Relaxed point defects in Nd3Ca3Li3Zn3Mg17 (R3m)

Each is one defect in a periodic cell, named by the atoms that it adds and removes. Nearby atoms may have rearranged, and its site needn't be the most stable one. Unless it was free, the lattice is the bulk crystal's, which may come from another functional.

One interstitial H atom (Ca3HLi3Mg17Nd3Zn3), relaxed in r2SCAN with the lattice free:
30
Lattice="4.9606 8.592 0 4.9606 -8.592 0 0 5.728 -8.2148" pbc="T T T"
Mg 4.96 2.895 -7.116
Mg 3.395 7.719 -6.793
Mg 6.524 7.719 -6.793
Mg 4.96 10.43 -6.793
Nd 4.96 -0.603 -6.606
Nd 1.931 4.644 -6.606
Nd 7.989 4.644 -6.606
H 4.96 -2.833 -6.118
Mg 2.574 1.517 -5.114
Mg 7.345 1.517 -5.114
Mg 4.96 5.65 -5.114
Zn 2.451 7.175 -4.258
Zn 7.468 7.175 -4.258
Li 4.96 8.623 -4.323
Zn 4.96 11.519 -4.258
Li 4.96 2.895 -4.243
Li 4.96 -2.833 -4.15
Mg 4.96 0.14 -3.318
Mg 2.574 4.272 -3.318
Mg 7.346 4.272 -3.318
Ca 1.979 1.174 -1.753
Ca 7.94 1.174 -1.753
Ca 4.96 6.336 -1.753
Mg 4.96 -4.673 -1.671
Mg 3.367 -1.913 -1.671
Mg 6.553 -1.913 -1.671
Mg 4.96 2.895 -1.325
Mg 2.509 -4.248 -0.092
Mg 7.41 -4.248 -0.092
Mg 4.96 -0.003 -0.092
